Relaxed structures from a DFT study of these cases:
- trichloro(cyclopentadienyl)hafnium adsorbed on a full inhibitor layer of (dimethylamino)trimethylsilane (bound by SiMe3(NMe2) + H* → SiC3H9* + C2H7N; 2.8 per nm²) on amorphous SiO2 with 4.1 OH per nm²
- the reaction O-[C3H9Si]* + HfCpCl3 → O-Hf(C5H5)Cl2* + [C3H9Si]Cl (HfCpCl3 = trichloro(cyclopentadienyl)hafnium) at a full inhibitor layer of (dimethylamino)trimethylsilane (bound by SiMe3(NMe2) + H* → SiC3H9* + C2H7N; 2.8 per nm²) on amorphous SiO2 with 4.1 OH per nm²
- the reaction O-H* + HfCpCl3 → O-Hf(C5H5)Cl2* + HCl (HfCpCl3 = trichloro(cyclopentadienyl)hafnium) at a full inhibitor layer of (dimethylamino)trimethylsilane (bound by SiMe3(NMe2) + H* → SiC3H9* + C2H7N; 2.8 per nm²) on amorphous SiO2 with 4.1 OH per nm²
- the reaction O-H* + HfCpCl3 → O-HfCl3* + CpH (HfCpCl3 = trichloro(cyclopentadienyl)hafnium) at a full inhibitor layer of (dimethylamino)trimethylsilane (bound by SiMe3(NMe2) + H* → SiC3H9* + C2H7N; 2.8 per nm²) on amorphous SiO2 with 4.1 OH per nm²
- trichloro(cyclopentadienyl)hafnium adsorbed on a full inhibitor layer of (dimethylamino)trimethylsilane (bound by SiMe3(NMe2) + H* → SiC3H9* + C2H7N; 2.8 per nm²), less one molecule per cell, on amorphous SiO2 with 4.1 OH per nm²
- the reaction O-H* + HfCpCl3 → O-Hf(C5H5)Cl2* + HCl (HfCpCl3 = trichloro(cyclopentadienyl)hafnium) at a full inhibitor layer of (dimethylamino)trimethylsilane (bound by SiMe3(NMe2) + H* → SiC3H9* + C2H7N; 2.8 per nm²), less one molecule per cell, on amorphous SiO2 with 4.1 OH per nm²
- the reaction O-H* + HfCpCl3 → O-HfCl3* + CpH (HfCpCl3 = trichloro(cyclopentadienyl)hafnium) at a full inhibitor layer of (dimethylamino)trimethylsilane (bound by SiMe3(NMe2) + H* → SiC3H9* + C2H7N; 2.8 per nm²), less one molecule per cell, on amorphous SiO2 with 4.1 OH per nm²
- the reaction O-[C3H9Si]* + HfCpCl3 → O-Hf(C5H5)Cl2* + [C3H9Si]Cl (HfCpCl3 = trichloro(cyclopentadienyl)hafnium) at a full inhibitor layer of (dimethylamino)trimethylsilane (bound by SiMe3(NMe2) + H* → SiC3H9* + C2H7N; 2.8 per nm²), less one molecule per cell, on amorphous SiO2 with 4.1 OH per nm²

They can include metastable forms and reference structures, such as a clean host or a free molecule. Learned potentials proposed many of the starting structures, and made any amorphous part.

A slab (C11Cl2H32HfO60Si31), relaxed in r2SCAN+rVV10 with the first 34 atoms held:
137
Lattice="12.0481 0 0 -0.1842 12.0409 0 0 0 30" pbc="T T F"
H 6.495 8.504 6
H 1.397 2.37 6.221
H 5.891 4.253 6.189
H 11.44 11.547 6.235
O 0.269 11.591 6.618
O 0.771 2.226 6.933
O 8.161 3.645 7.092
H 10.633 4.226 7.212
Si 6.606 3.958 7.436
Si 6.571 8.685 7.449
Si 0.771 0.764 7.654
O 7.192 10.182 7.744
H 2.94 4.14 7.884
Si 9.444 3.98 8.027
O 5.941 2.668 8.148
O 7.549 7.546 8.092
O 5.076 8.57 8.086
O 2.237 0.405 8.21
O 6.488 5.182 8.481
O 9.145 0.083 8.704
O 11.695 0.874 8.784
O 9.067 5.368 8.81
O 3.884 10.753 8.875
O 9.703 2.679 8.951
Si 7.654 6.183 8.968
Si 7.948 10.878 9.001
Si 3.326 0.06 9.346
Si 10.2 1.178 9.301
Si 4.285 9.267 9.312
O 8.806 9.659 9.647
O 2.968 8.441 9.835
O 6.863 11.426 10.101
O 5.329 9.28 10.562
O 2.308 11.819 10.685
Si 2.999 4.296 9.333
O 2.988 5.889 9.488
O 4.476 1.166 9.669
Si 5.365 2.524 9.676
O 4.373 3.75 9.985
O 1.793 3.577 10.148
O 7.288 6.454 10.509
Si 2.846 7.028 10.595
O 6.513 2.676 10.842
O 10.32 1.071 10.904
Si 9.255 9.484 11.191
O 1.416 6.797 11.331
O 10.763 9.954 11.424
O 11.738 3.232 11.579
O 4.141 7.043 11.589
Si 1.307 3.295 11.672
O 9.025 7.972 11.689
Si 7.127 11.45 11.727
O 9.055 3.156 11.788
Si 10.458 2.319 11.938
Si 7.66 7.131 11.909
Si 4.961 8.421 11.92
Si 7.605 2.454 12.03
Si 2.013 0.281 12.137
O 7.853 0.872 12.078
O 8.286 10.406 12.08
O 1.981 1.911 12.216
O 0.335 11.792 12.339
O 6.426 8.036 12.474
O 1.723 4.553 12.636
Si 1.19 6.09 12.784
Si 11.479 10.533 12.754
O 5.974 11.131 12.829
O 3.966 9.254 12.879
O 7.954 6.041 13.052
O 0.318 9.285 13.271
O 2.746 11.615 13.272
O 10.714 1.756 13.417
O 11.728 6.06 13.392
O 7.228 2.816 13.592
O 1.964 7.127 13.782
O 10.416 11.13 13.824
Si 3.342 10.273 13.975
Si 1.156 8.432 14.368
Si 10.332 0.573 14.462
Si 5.956 11.245 14.478
H 7.595 4.331 14.65
Si 8.164 6.443 14.618
O 8.76 0.809 14.761
O 9.676 6.943 14.821
O 6.197 0.768 14.872
Si 7.463 1.769 14.88
Si 11.223 6.499 14.895
H 7.172 8.467 14.939
O 2.262 9.482 14.903
H 1.996 1.877 15.031
O 4.51 10.724 14.972
H 0.79 3.179 15.067
O 7.12 7.524 15.164
O 7.073 10.355 15.234
O 7.792 5.006 15.332
H 4.776 4.01 15.354
O 0.06 7.795 15.38
C 1.373 2.493 15.685
O 11.2 0.69 15.787
O 11.403 5.238 15.885
O 7.523 2.649 16.196
H 2.039 3.102 16.302
H 5.338 6.471 16.273
C 4.889 4.292 16.391
H 9.41 8.765 16.394
H 9.936 10.44 16.601
H 10.891 5.267 16.704
Si 0.262 1.456 16.757
C 5.177 5.59 16.876
Si 7.487 10.255 16.89
H 1.594 11.544 16.889
C 9.245 9.677 16.966
H 8.247 0.588 17.423
H 10.629 3.117 17.44
Hf 7.171 4.177 17.389
H 5.276 9.248 17.376
H 4.635 2.353 17.456
C 4.803 3.419 17.501
H 6.566 8.038 17.503
C 1.231 0.117 17.609
H 6.518 0.305 17.633
C 6.303 9.073 17.707
C 7.322 11.894 17.737
Cl 8.724 5.976 17.92
C 11.345 2.482 17.966
H 9.507 9.461 18.006
H 0.39 11.497 18.18
H 1.959 0.543 18.304
C 5.269 5.519 18.287
H 11.987 3.131 18.566
H 10.769 1.857 18.651
C 5.034 4.179 18.673
H 6.336 9.226 18.789
H 7.479 11.723 18.806
H 5.506 6.34 18.946
Cl 7.886 2.981 19.311
H 5.066 3.794 19.679
